Relaxed structures from a DFT study of these cases:
- an O vacancy near the interface of amorphous Al2O3 on amorphous InGa3Zn2O8
- an O vacancy with added H near the interface of amorphous Al2O3 on amorphous InGa3Zn2O8

They can include metastable forms and reference structures, such as a clean host or a free molecule. Learned potentials proposed many of the starting structures, and made any amorphous part.

A periodic cell (Al52Ga30HIn10O157Zn20, charge +3), relaxed in r2SCAN:
270
Lattice="11 0 0 0 11 0 0 0 25.3497" pbc="T T T"
Ga 8.335 3.851 0.209
O 7.838 9.4 0.22
O 0.263 9.926 0.295
In 2.476 3.898 0.442
Zn 7.509 0.336 0.726
Zn 3.593 0.769 0.751
O 5.811 7.154 0.892
Ga 9.55 9.125 0.921
Ga 5.551 5.206 0.951
Ga 3.25 7.265 1.004
O 3.684 5.465 1.126
O 5.742 3.186 1.211
O 8.864 5.435 1.158
In 10.874 6.185 1.221
O 1.416 7.742 1.214
O 8.971 2.81 1.614
Zn 10.918 2.907 1.717
O 0.341 1.025 1.753
O 2.923 2.353 1.782
Zn 1.44 9.705 1.897
O 3.169 10.431 2.06
O 8.942 10.57 2.142
O 6.231 0.382 2.211
O 9.798 7.803 2.314
O 0.696 4.532 2.37
Ga 6.005 2.128 2.644
O 3.872 7.867 2.647
Zn 8.221 6.46 2.723
O 5.996 5.46 2.806
Ga 5.576 7.3 3.048
Ga 10.256 0.42 3.112
Zn 8.634 3.787 3.194
O 7.217 8.031 3.232
In 7.24 10.045 3.484
Ga 2.735 2.048 3.554
O 0.314 9.851 3.573
Ga 3.788 10.162 3.717
O 4.605 2.547 3.909
O 7.266 2.531 3.934
Zn 4.729 4.612 3.905
O 0.961 6.801 3.918
Ga 10.654 8.075 3.922
Ga 1.196 4.912 4.109
Zn 2.86 7.18 4.217
O 10.049 1.849 4.283
O 8.749 5.322 4.259
O 5.404 9.956 4.541
O 2.757 0.541 4.615
O 1.667 3.047 4.633
O 3.077 5.24 4.68
O 5.055 7.258 5.007
O 2.929 8.959 4.991
O 8.574 10.745 4.956
Zn 1.372 10.144 5.138
Ga 8.352 1.618 5.156
Ga 5.469 2.529 5.576
O 5.904 4.309 5.653
O 10.14 8.166 5.66
Zn 10.823 2.918 5.836
O 0.516 4.825 5.9
Ga 4.584 8.828 5.941
In 7.879 5.068 6.144
O 6.705 1.32 6.186
Zn 4.869 5.941 6.339
O 8.831 2.984 6.432
In 2.445 4.02 6.533
Zn 10.84 6.506 6.642
In 9.104 9.633 6.679
O 4.011 2.384 6.794
Zn 2.49 0.878 6.906
O 1.118 10.463 6.957
O 4.462 10.478 6.984
Ga 6.249 10.876 7.228
O 7.095 9.267 7.263
O 1.142 2.477 7.408
O 9.191 5.965 7.45
O 6.38 6.066 7.598
O 1.348 7.231 7.638
O 3.725 5.147 7.726
O 4.253 8.086 7.731
O 9.097 0.373 7.945
Ga 1.068 8.972 8.024
In 8.08 2.192 8.314
Ga 4.544 1.932 8.549
O 10.213 9.043 8.483
O 6.183 1.097 8.701
Zn 2.957 6.746 8.671
In 6.21 7.864 8.745
Ga 3.915 9.799 8.711
O 3.256 0.703 8.891
Ga 5.533 4.87 8.853
O 7.199 3.973 9.037
Ga 0.465 2.558 9.131
Zn 8.905 5.055 9.079
O 9.742 3.201 9.433
O 2.238 9.334 9.422
O 4.572 3.373 9.65
Ga 9.753 10.896 9.651
Ga 9.546 7.92 9.783
O 5.417 9.596 9.788
O 4.937 6.325 9.893
O 0.308 0.894 9.994
O 1.516 3.887 10.002
O 7.809 7.458 9.965
O 10.039 6.226 10.314
Zn 2.128 0.14 10.41
O 8.271 0.89 10.435
Zn 6.362 0.15 10.535
O 2.206 6.85 10.624
Ga 3.154 3.421 10.799
O 9.864 9.445 10.924
In 0.743 5.474 11.12
In 8.93 2.613 11.402
O 2.653 1.81 11.487
Zn 7.896 6.323 11.578
Ga 4.511 6.355 11.673
Ga 2.212 8.287 11.786
O 3.622 4.703 12.038
O 2.686 10.034 11.994
O 5.322 0.772 12.066
O 8.258 4.466 12.085
O 10.715 2.773 12.396
O 6.149 6.746 12.422
Ga 1.254 1.784 12.613
Ga 9.876 8.957 12.68
O 3.64 7.553 12.806
O 0.582 8.092 12.846
O 8.5 7.773 12.926
H 1.758 10.528 12.941
Zn 4.363 10.238 13.04
O 0.318 5.368 13.165
O 8.061 1.643 13.277
Ga 6.189 1.734 13.304
O 1.042 0.124 13.44
Ga 6.773 8.106 13.537
O 6.121 3.551 13.625
Zn 4.258 4.117 13.707
Al 7.807 4.232 13.765
O 6.328 9.919 13.784
Al 10.998 3.79 13.938
O 1.592 2.901 14.002
Al 0.595 6.822 14.114
O 9.615 9.992 14.2
Ga 9.049 0.786 14.557
O 9.316 3.752 14.61
Al 3.783 7.538 14.646
O 3.565 9.34 14.731
O 7.521 5.685 14.751
O 4.344 5.731 14.899
O 2.108 6.651 14.939
O 5.486 1.358 15.067
O 5.831 7.628 15.109
Al 0.835 0.199 15.222
O 10.293 7.223 15.229
Al 6.297 10.786 15.342
O 10.525 1.433 15.43
O 3.39 3.544 15.581
Al 5.951 5.843 15.648
Al 9.858 8.949 15.682
Al 1.75 2.723 15.824
O 0.508 4.077 15.8
Al 2.838 5.29 15.818
Al 8.733 6.508 15.804
O 7.914 0.23 15.942
O 2.166 1.024 15.978
O 8.267 8.253 16.085
O 0.383 9.754 16.117
Al 4.875 2.686 16.185
Al 9.801 3.593 16.405
O 5.891 4.136 16.456
Al 3.881 9.41 16.469
O 5.601 9.79 16.562
O 3.854 7.655 16.762
Al 6.573 8.276 16.768
O 8.152 2.766 16.934
O 8.971 5.147 16.915
O 6.729 6.433 17.183
Al 7.378 4.312 17.411
Al 7.999 1.125 17.52
O 2.572 5.354 17.523
O 2.817 10.181 17.541
O 4.346 1.908 17.627
O 1.631 2.643 17.755
Al 1.061 9.624 17.825
Al 2.689 0.99 17.918
Al 2.882 7.038 18.115
O 10.326 3.417 18.191
O 1.401 7.935 18.173
O 6.558 0.605 18.351
Al 1.297 4.362 18.397
O 10.298 9.118 18.399
O 9.428 0.793 18.494
O 6.92 8.577 18.479
O 0.968 0.277 18.598
Al 10.968 1.821 18.646
O 0.164 5.697 18.614
Al 7.308 6.866 18.946
Al 9.517 5.033 19.028
Al 10.796 7.436 19.017
O 7.578 4.725 19.1
O 9.044 6.826 19.086
Al 5.153 1.548 19.226
Al 6.41 10.07 19.431
Al 9.503 10.265 19.468
O 3.432 0.915 19.65
O 3.53 6.804 19.716
O 4.769 9.343 19.676
O 5.976 2.909 20.136
O 2.011 4.262 20.076
O 6.021 6.437 20.077
O 0.571 1.94 20.305
O 7.985 10.114 20.289
Al 1.07 0.179 20.546
Al 6.19 4.697 20.547
O 5.726 0.463 20.641
O 2.152 9.739 20.607
O 9.859 4.666 20.727
O 0.244 7.47 20.724
Al 4.973 7.835 20.653
Al 3.842 10.472 20.706
Al 3.03 5.543 20.835
O 10.486 10.443 20.871
Al 1.436 3.062 21.285
O 4.449 4.657 21.434
Al 6.597 1.805 21.505
Al 0.13 5.808 21.604
Al 1.776 8.156 21.572
O 6.313 8.56 21.642
O 1.89 6.268 21.95
O 3.658 8.156 21.903
Al 7.655 9.57 21.949
O 8.283 2.338 21.97
O 7.233 4.893 22.04
Al 8.894 4.183 22.161
O 1.116 0.422 22.338
O 2.8 2.442 22.26
O 0.565 4.033 22.424
O 3.985 10.901 22.522
Al 4.199 3.429 22.698
O 9.163 9.073 22.745
Al 10.69 10.221 22.655
O 9.858 6.018 22.822
O 7.142 0.104 22.885
O 5.678 2.478 22.866
Al 2.588 0.838 23.105
O 0.871 8.847 23.058
Al 8.502 1.376 23.478
Al 6.625 5.771 23.468
Al 4.25 7.909 23.524
O 5.049 6.392 23.593
Al 9.301 7.48 23.55
Al 5.431 10.782 23.586
O 10.011 0.51 23.909
O 9.317 3.72 23.927
O 7.636 7.116 24.034
Al 0.075 4.006 24.079
O 5.422 9.121 24.21
O 4.064 3.48 24.456
O 2.907 8.038 24.674
O 2.169 0.58 24.766
Al 5.733 2.604 24.778
O 6.674 4.545 24.813
Al 1.068 8.412 24.794
O 5.144 0.871 24.94
O 7.555 1.932 24.884
O 0.942 5.209 25.024
O 10.294 7.729 25.003
O 0.577 2.643 25.097
Al 6.657 8.181 25.095
Al 0.442 0.793 25.252

A periodic cell (Al52Ga30HIn10O157Zn20, charge +2, net moment 1 μB), relaxed in r2SCAN:
270
Lattice="11 0 0 0 11 0 0 0 25.3497" pbc="T T T"
O 7.856 9.398 0.193
Ga 8.314 3.956 0.258
O 0.284 9.939 0.281
In 2.495 3.928 0.445
Zn 7.533 0.338 0.649
O 5.555 7.198 0.579
Zn 3.588 0.719 0.715
Ga 5.52 5.254 0.935
Ga 9.582 9.129 0.909
Ga 3.464 7.378 0.955
O 3.67 5.498 1.141
O 8.96 5.527 1.068
O 5.809 3.235 1.184
O 1.543 7.769 1.168
In 0.01 6.235 1.258
O 8.974 2.878 1.607
O 2.995 2.329 1.693
Zn 10.918 2.9 1.726
O 3.296 10.112 1.708
O 0.363 1.023 1.783
Zn 1.441 9.731 1.909
O 8.998 10.593 2.099
O 6.279 0.391 2.156
O 0.802 4.492 2.313
O 9.88 7.837 2.308
Ga 6.05 2.132 2.601
O 6.029 5.553 2.747
Zn 8.309 6.45 2.694
O 3.979 7.84 2.737
O 7.256 8.049 2.977
Ga 10.284 0.399 3.176
Zn 8.703 3.719 3.284
Ga 5.654 7.318 3.332
Ga 3.884 9.898 3.42
In 7.313 10.052 3.422
Ga 2.834 2.042 3.476
O 0.394 9.866 3.621
O 4.663 2.587 3.847
O 0.948 6.751 3.814
O 7.286 2.498 3.93
Zn 4.789 4.624 3.864
Ga 10.713 8.105 3.951
O 2.893 0.364 4.127
Ga 1.278 4.852 4.067
O 8.753 5.323 4.247
Zn 2.798 7.163 4.215
O 10.037 1.927 4.266
O 5.455 9.787 4.368
O 1.765 2.987 4.598
O 3.127 5.263 4.643
O 8.703 10.735 4.876
O 2.994 8.907 4.987
Zn 1.654 10.336 5.141
Ga 8.356 1.586 5.185
O 5.274 7.235 5.162
Ga 5.533 2.52 5.53
O 5.935 4.33 5.575
O 10.081 8.052 5.646
O 0.558 4.786 5.825
Zn 10.733 2.993 5.868
Ga 4.649 8.85 5.918
O 6.708 1.223 6.109
In 7.854 5.087 6.146
Zn 4.848 5.875 6.404
O 8.775 2.977 6.459
In 2.486 3.911 6.502
Zn 10.81 6.411 6.622
O 4.095 2.469 6.716
In 9.194 9.641 6.66
O 0.76 10.297 6.801
O 4.581 10.444 6.947
O 7.178 9.23 7.267
Ga 6.347 10.852 7.299
O 0.988 2.58 7.494
O 9.203 5.847 7.474
O 3.674 5.115 7.746
O 6.365 5.994 7.67
O 1.306 7.109 7.665
O 4.251 8.05 7.72
Zn 1.55 0.734 7.753
O 9.019 0.388 7.947
Ga 0.968 8.836 7.977
Ga 4.481 1.928 8.423
In 8.059 2.245 8.394
O 10.164 9.04 8.552
Ga 3.913 9.781 8.612
O 6.152 1.141 8.686
Zn 2.974 6.733 8.69
In 6.203 7.847 8.744
O 3.195 0.709 8.838
Ga 5.493 4.832 8.953
O 7.162 3.976 9.212
Zn 8.798 5.139 9.18
O 2.184 9.411 9.223
Ga 0.384 2.721 9.273
O 4.497 3.304 9.64
O 9.674 3.266 9.566
Ga 9.713 10.91 9.649
O 0.37 0.86 9.725
O 5.409 9.637 9.725
Ga 9.508 7.977 9.904
O 4.909 6.311 9.958
O 7.783 7.436 9.998
O 1.528 3.921 10.109
Zn 2.174 0.09 10.44
O 10.029 6.279 10.373
Zn 6.31 0.201 10.53
O 8.257 0.913 10.464
O 2.275 6.925 10.673
Ga 3.158 3.357 10.883
O 9.85 9.514 11.011
In 0.776 5.576 11.111
O 2.568 1.743 11.518
In 8.855 2.621 11.511
Zn 7.862 6.354 11.646
Ga 4.47 6.343 11.753
O 2.825 9.957 11.892
Ga 2.251 8.244 11.965
O 5.386 0.805 12.139
O 3.656 4.649 12.1
O 8.256 4.512 12.158
O 10.676 2.625 12.478
O 6.121 6.771 12.47
Ga 1.244 1.646 12.748
Ga 9.852 9.035 12.785
O 0.572 8.127 12.915
H 1.885 10.47 12.934
O 3.612 7.475 12.989
O 8.466 7.841 12.996
Zn 4.417 10.244 13.037
O 0.425 5.387 13.166
Ga 6.246 1.739 13.422
O 8.129 1.714 13.481
Ga 6.72 8.093 13.621
O 1.324 10.99 13.609
O 6.121 3.563 13.699
Zn 4.24 4.142 13.824
Al 7.789 4.27 13.827
Al 0.019 3.821 13.904
O 6.251 9.896 13.891
O 1.543 2.867 14.015
Al 0.607 6.836 14.162
O 9.658 10.073 14.321
O 9.382 3.987 14.633
O 3.337 9.406 14.711
Ga 9.218 0.879 14.774
O 7.437 5.699 14.825
Al 3.715 7.607 14.907
O 4.195 5.732 15.065
O 2.036 6.753 15.133
O 5.489 1.344 15.151
O 10.285 7.215 15.24
O 5.758 7.622 15.198
Al 2.014 10.425 15.282
Al 6.275 10.774 15.449
O 3.336 3.454 15.568
O 10.472 1.894 15.746
Al 5.836 5.824 15.73
Al 1.589 2.567 15.791
O 0.756 4.26 15.799
Al 2.526 5.133 15.8
Al 8.752 6.47 15.789
Al 9.949 8.959 15.757
O 7.924 0.236 16.012
O 2.312 0.993 15.983
O 8.309 8.23 16.109
O 0.589 9.627 16.07
Al 4.806 2.68 16.221
Al 9.775 3.516 16.393
O 5.832 4.124 16.516
O 5.636 9.729 16.671
Al 6.658 8.23 16.787
O 8.096 2.784 16.981
O 8.973 5.134 16.956
O 3.898 7.673 16.994
O 6.714 6.394 17.238
Al 7.342 4.338 17.416
O 2.797 10.175 17.436
Al 7.951 1.138 17.573
O 2.556 5.258 17.552
Al 4.229 9.279 17.615
O 4.35 1.902 17.693
O 1.583 2.572 17.734
Al 1.058 9.589 17.815
Al 2.69 1.011 17.888
Al 2.795 6.892 18.134
O 10.366 3.454 18.183
O 1.418 7.94 18.285
O 10.261 9.107 18.29
O 6.548 0.541 18.42
Al 1.215 4.319 18.355
O 9.433 0.816 18.47
O 6.918 8.52 18.531
O 0.952 0.23 18.569
Al 10.978 1.803 18.555
O 0.161 5.731 18.584
Al 9.521 5.039 18.977
Al 7.299 6.801 18.984
Al 10.769 7.435 19.026
O 7.564 4.71 19.122
O 9.031 6.824 19.12
Al 5.157 1.485 19.26
O 4.634 9.305 19.387
Al 9.544 10.294 19.415
O 3.377 0.858 19.648
Al 6.453 9.961 19.587
O 3.523 6.748 19.725
O 1.937 4.254 20.063
O 6.008 6.375 20.112
O 0.544 1.928 20.245
O 6.041 2.784 20.19
O 8.065 10.249 20.295
Al 1.086 0.184 20.486
Al 6.196 4.601 20.544
O 5.608 0.33 20.642
Al 4.927 7.752 20.555
O 2.134 9.726 20.565
O 9.884 4.691 20.689
O 0.21 7.466 20.741
Al 3.824 10.427 20.735
Al 3.015 5.472 20.824
O 10.536 10.379 20.82
O 6.308 8.775 21.207
Al 1.387 3.037 21.259
O 4.433 4.545 21.35
Al 1.752 8.177 21.539
Al 6.655 1.655 21.578
Al 0.138 5.803 21.595
O 3.7 8.315 21.788
O 1.918 6.293 21.929
Al 7.665 9.645 21.922
O 8.333 2.361 21.953
O 7.252 4.872 22.02
Al 8.915 4.21 22.102
O 1.091 0.455 22.28
O 2.764 2.461 22.252
O 0.542 4.027 22.414
O 3.925 10.929 22.532
Al 10.69 10.252 22.625
Al 4.207 3.385 22.671
O 9.149 9.093 22.733
O 7.04 0.133 22.763
O 9.847 5.978 22.835
O 5.682 2.44 22.862
O 0.881 8.878 23.035
Al 2.539 0.865 23.084
O 5.076 6.452 23.188
Al 6.626 5.8 23.4
Al 4.266 7.947 23.417
Al 9.327 7.488 23.547
Al 5.407 10.849 23.537
Al 8.769 1.769 23.579
O 10.057 0.58 23.918
O 9.328 3.613 23.909
O 7.625 7.163 23.955
O 5.499 9.143 24.009
Al 0.095 4.023 24.086
O 4.097 3.523 24.428
O 2.959 8.05 24.58
O 2.149 0.608 24.736
Al 5.743 2.605 24.767
O 6.688 4.642 24.792
Al 1.13 8.437 24.78
O 5.164 0.876 24.938
O 7.566 1.971 24.87
O 0.965 5.231 24.993
O 10.341 7.746 24.978
Al 6.652 8.233 25.022
O 0.57 2.659 25.109
Al 0.455 0.801 25.281

A periodic cell (Al52Ga30HIn10O157Zn20, charge +2, net moment 1 μB), relaxed in r2SCAN:
270
Lattice="11 0 0 0 11 0 0 0 25.3497" pbc="T T T"
Ga 8.277 3.932 0.241
O 7.809 9.378 0.187
O 0.236 9.902 0.257
In 2.471 3.919 0.455
O 5.506 7.216 0.609
Zn 7.491 0.315 0.66
Zn 3.543 0.67 0.702
Ga 9.537 9.107 0.903
Ga 5.491 5.269 0.956
Ga 3.436 7.387 0.982
O 3.639 5.495 1.145
O 8.913 5.502 1.069
O 5.769 3.226 1.186
O 1.5 7.739 1.166
In 10.964 6.21 1.252
O 8.969 2.848 1.565
O 2.964 2.294 1.677
Zn 10.914 2.85 1.716
O 3.28 10.054 1.701
O 0.331 0.971 1.759
Zn 1.412 9.711 1.883
O 8.948 10.565 2.091
O 6.247 0.379 2.186
O 0.764 4.465 2.304
O 9.842 7.819 2.303
Ga 6.03 2.131 2.599
Zn 8.249 6.46 2.664
O 5.996 5.572 2.773
O 3.935 7.816 2.803
O 7.214 8.037 3.058
Ga 10.248 0.358 3.159
Zn 8.719 3.739 3.215
Ga 5.611 7.319 3.449
Ga 3.851 9.836 3.43
Ga 2.835 2.016 3.463
In 7.272 10.044 3.465
O 0.379 9.846 3.59
O 0.913 6.733 3.849
O 7.29 2.544 3.887
O 4.649 2.588 3.851
Zn 4.76 4.627 3.875
Ga 10.685 8.097 3.943
O 2.9 0.335 4.103
Ga 1.243 4.827 4.053
O 10.037 1.922 4.211
O 8.778 5.331 4.191
Zn 2.759 7.143 4.313
O 5.41 9.723 4.41
O 1.742 2.939 4.578
O 3.08 5.223 4.604
O 8.732 10.749 4.84
Ga 8.348 1.6 5.116
O 2.934 8.903 5.066
Zn 1.615 10.386 5.119
O 5.199 7.208 5.278
Ga 5.542 2.523 5.521
O 5.959 4.335 5.568
O 10.094 8.09 5.654
Zn 10.824 2.86 5.818
O 0.524 4.723 5.81
O 6.694 1.166 5.989
Ga 4.575 8.863 6.008
In 7.906 5.062 6.075
O 8.788 2.974 6.4
In 2.482 3.886 6.469
Zn 4.899 5.791 6.53
Zn 10.841 6.405 6.544
O 4.137 2.495 6.732
In 9.282 9.739 6.671
O 0.635 10.381 6.714
O 4.562 10.491 7.031
O 7.252 9.302 7.26
Ga 6.344 10.886 7.284
O 1.098 2.444 7.441
O 9.212 5.896 7.385
O 1.314 7.14 7.603
O 3.533 5.154 7.694
O 6.454 5.894 7.757
O 4.309 8.103 7.834
Ga 0.955 8.866 7.814
Zn 1.66 0.569 7.944
O 9.18 0.458 7.989
In 8.216 2.302 8.347
Ga 4.579 2.045 8.444
O 6.284 1.275 8.604
Zn 2.977 6.766 8.608
O 10.229 9.109 8.586
In 6.305 7.896 8.712
Ga 3.967 9.879 8.769
O 2.137 9.715 8.897
O 3.338 0.899 9.095
Zn 9.041 5.281 9.141
Ga 0.556 2.791 9.186
Ga 5.834 4.898 9.223
O 9.861 3.379 9.367
O 7.456 4.014 9.574
Ga 9.851 0.009 9.709
O 4.713 3.437 9.659
O 5.599 9.744 9.677
O 0.499 1 9.883
O 7.924 7.415 9.942
Ga 9.639 8.045 9.95
O 1.718 3.997 10.005
O 5.066 6.408 9.978
O 10.293 6.373 10.301
Zn 6.496 0.317 10.447
O 8.401 1.094 10.444
Zn 2.27 0.494 10.754
Ga 3.322 3.526 10.848
O 2.437 7.043 10.758
O 9.891 9.588 11.071
In 0.939 5.572 11.173
In 8.796 2.985 11.264
O 3.12 9.934 11.434
Zn 7.778 6.503 11.647
Ga 4.344 6.609 11.679
O 2.798 2.098 11.86
O 5.595 0.959 12.036
H 0.33 2.542 11.97
Ga 2.252 8.468 12.008
O 10.77 3.323 12.088
O 3.679 4.868 12.058
O 8.444 4.786 12.223
O 6.034 6.851 12.485
Ga 9.854 9.085 12.85
Zn 4.451 10.494 12.793
O 8.431 7.933 13.01
O 0.627 8.259 13.002
O 3.59 7.7 13.092
O 0.589 5.476 13.249
Ga 6.51 1.71 13.393
O 8.369 1.653 13.423
O 6.4 3.549 13.607
Zn 4.663 4.326 13.571
Ga 6.672 8.153 13.627
Ga 2.66 1.861 13.686
Al 7.955 4.379 13.833
O 6.183 9.935 13.839
O 2.878 0.078 13.865
Al 0.092 3.867 13.869
O 0.902 2.245 14.065
Al 0.686 6.937 14.236
O 9.779 10.064 14.427
O 9.471 3.914 14.681
Ga 9.253 0.816 14.803
O 7.491 5.731 14.85
O 3.553 3.173 14.862
Al 3.772 7.509 14.934
O 4.233 5.656 15.005
O 5.63 1.338 15.086
O 2.1 6.725 15.206
O 5.79 7.598 15.218
O 10.343 7.227 15.333
O 3.504 9.158 15.448
Al 6.298 10.733 15.422
Al 2.309 10.418 15.455
O 0.996 4.143 15.58
Al 2.567 5.047 15.685
Al 5.853 5.839 15.746
Al 1.034 2.338 15.909
Al 8.774 6.507 15.853
Al 10.042 8.972 15.947
O 7.932 0.212 16.012
O 2.203 1.077 16.097
O 10.292 1.826 16.067
Al 4.839 2.636 16.062
O 0.727 9.669 16.057
O 8.334 8.24 16.156
Al 9.494 3.435 16.489
O 5.753 4.142 16.467
O 5.735 9.715 16.694
Al 6.684 8.205 16.845
O 7.882 2.777 17.017
O 8.912 5.101 16.961
O 4.127 7.445 17.159
O 6.743 6.347 17.262
Al 4.149 9.199 17.274
Al 7.213 4.392 17.467
O 2.619 5.135 17.47
O 2.824 10.274 17.537
Al 7.873 1.106 17.575
O 4.293 2 17.6
O 1.422 2.589 17.795
Al 1.124 9.605 17.826
Al 2.651 1.098 17.929
Al 2.841 6.793 18.122
O 10.261 9.078 18.134
O 10.163 3.398 18.213
O 1.462 7.902 18.195
O 6.457 0.543 18.384
Al 1.302 4.303 18.396
O 9.331 0.765 18.501
O 0.182 5.655 18.506
O 0.876 0.232 18.59
Al 10.838 1.788 18.621
O 6.954 8.481 18.574
Al 10.816 7.372 18.943
Al 9.509 4.997 18.965
Al 7.306 6.774 19.038
O 9.066 6.798 19.065
Al 5.121 1.527 19.202
O 7.528 4.739 19.163
O 4.593 9.296 19.332
Al 9.482 10.208 19.368
Al 6.369 9.941 19.549
O 3.36 0.959 19.627
O 3.439 6.687 19.758
O 1.932 4.223 20.097
O 5.952 6.38 20.117
O 5.995 2.808 20.164
O 0.452 1.906 20.289
O 8.004 10.21 20.26
Al 1.001 0.149 20.485
Al 4.849 7.777 20.489
O 2.113 9.738 20.526
O 5.567 0.354 20.603
Al 6.136 4.612 20.575
Al 3.804 10.466 20.64
O 9.864 4.692 20.681
O 0.238 7.429 20.658
O 10.483 10.282 20.778
Al 2.975 5.461 20.906
O 6.223 8.777 21.209
Al 1.331 3.008 21.281
O 4.391 4.525 21.398
Al 6.604 1.653 21.55
Al 1.737 8.162 21.52
Al 0.096 5.801 21.603
O 3.63 8.243 21.78
O 8.283 2.359 21.936
Al 7.598 9.63 21.892
O 7.211 4.871 22.031
O 1.849 6.265 21.984
Al 8.879 4.21 22.098
O 1.02 0.4 22.272
O 2.701 2.418 22.267
O 0.485 4.008 22.418
O 3.885 10.9 22.479
Al 10.62 10.198 22.608
O 7 0.127 22.737
Al 4.152 3.336 22.686
O 9.081 9.066 22.712
O 9.78 5.983 22.804
O 5.636 2.411 22.854
O 0.822 8.832 23.009
Al 2.485 0.799 23.061
O 5.012 6.416 23.255
Al 6.571 5.782 23.418
Al 4.213 7.923 23.411
Al 9.261 7.473 23.549
Al 5.359 10.834 23.504
Al 8.703 1.735 23.558
O 9.995 0.544 23.895
O 9.286 3.593 23.899
O 7.567 7.147 23.966
O 5.447 9.131 23.989
Al 0.06 3.968 24.093
O 4.052 3.484 24.436
O 2.916 8.047 24.587
O 2.109 0.539 24.716
Al 5.696 2.578 24.775
O 6.648 4.633 24.808
Al 1.089 8.402 24.765
O 5.12 0.843 24.925
O 7.515 1.947 24.864
O 0.916 5.187 24.996
O 10.293 7.715 24.969
Al 6.59 8.229 25.016
O 0.545 2.605 25.091
Al 0.411 0.756 25.257
